Relaxed crystal structures

NaFe(AsO4)(OH) (Cc), relaxed in r2SCAN+U:
{"group": "Cc", "cell": {"a": 6.864, "b": 8.765, "c": 7.419, "beta": 116.18}, "sites": [["Na", "4a", 0.98, 0.1612, 0.25], ["Fe", "4a", 0.4876, 0.0046, 0.4718], ["As", "4a", -0.0017, 0.1844, 0.7224], ["O", "4a", 0.5204, 0.0789, 0.7365], ["H", "4a", 0.6709, 0.112, 0.8015], ["O", "4a", 0.1873, 0.0649, 0.888], ["O", "4a", 0.8077, 0.0652, 0.5599], ["O", "4a", 0.3849, 0.2133, 0.3463], ["O", "4a", 0.6028, 0.2088, 0.0974]]}

Na4Lu3FeO8 (C2/m), relaxed in r2SCAN+U:
{"group": "C2/m", "cell": {"a": 14.415, "b": 3.257, "c": 11.217, "beta": 130.74}, "sites": [["Fe", "2a", 0, 0, 0], ["Lu", "4i", 0.5001, 0, 0.2431], ["Lu", "2c", 0, 0, 0.5], ["Na", "4i", 0.2485, 0, 0.3708], ["Na", "4i", 0.2552, 0, 0.8754], ["O", "4i", 0.6009, 0, 0.1582], ["O", "4i", 0.1027, 0, 0.9312], ["O", "4i", 0.1072, 0, 0.4202], ["O", "4i", 0.6071, 0, 0.6756]]}

Na4FeAu3O8 (C2/m), relaxed in r2SCAN+U:
{"group": "C2/m", "cell": {"a": 17.532, "b": 2.94, "c": 13.058, "beta": 141.82}, "sites": [["Fe", "2a", 0, 0, 0], ["Au", "4i", 0.5011, 0, 0.2521], ["Au", "2c", 0, 0, 0.5], ["Na", "4i", 0.2462, 0, 0.3692], ["Na", "4i", 0.2524, 0, 0.8763], ["O", "4i", 0.6109, 0, 0.1276], ["O", "4i", 0.124, 0, 0.8914], ["O", "4i", 0.1262, 0, 0.3952], ["O", "4i", 0.6254, 0, 0.6425]]}

Na4Tl3FeO8 (C2/m), relaxed in r2SCAN+U:
{"group": "C2/m", "cell": {"a": 14.487, "b": 3.279, "c": 11.418, "beta": 131.14}, "sites": [["Fe", "2a", 0, 0, 0], ["Tl", "4i", 0.502, 0, 0.2453], ["Tl", "2c", 0, 0, 0.5], ["Na", "4i", 0.2468, 0, 0.3677], ["Na", "4i", 0.2535, 0, 0.8772], ["O", "4i", 0.6018, 0, 0.1547], ["O", "4i", 0.1053, 0, 0.9381], ["O", "4i", 0.1163, 0, 0.4295], ["O", "4i", 0.6142, 0, 0.6829]]}

K2Na2Lu3FeO8 (C2/m), relaxed in r2SCAN+U:
{"group": "C2/m", "cell": {"a": 15.198, "b": 3.275, "c": 11.362, "beta": 129.74}, "sites": [["Fe", "2a", 0, 0, 0], ["Lu", "4i", 0.4872, 0, 0.2311], ["Lu", "2c", 0, 0, 0.5], ["K", "4i", 0.246, 0, 0.3711], ["Na", "4i", 0.2588, 0, 0.8757], ["O", "4i", 0.5879, 0, 0.1501], ["O", "4i", 0.1072, 0, 0.9401], ["O", "4i", 0.0869, 0, 0.4007], ["O", "4i", 0.6045, 0, 0.6732]]}
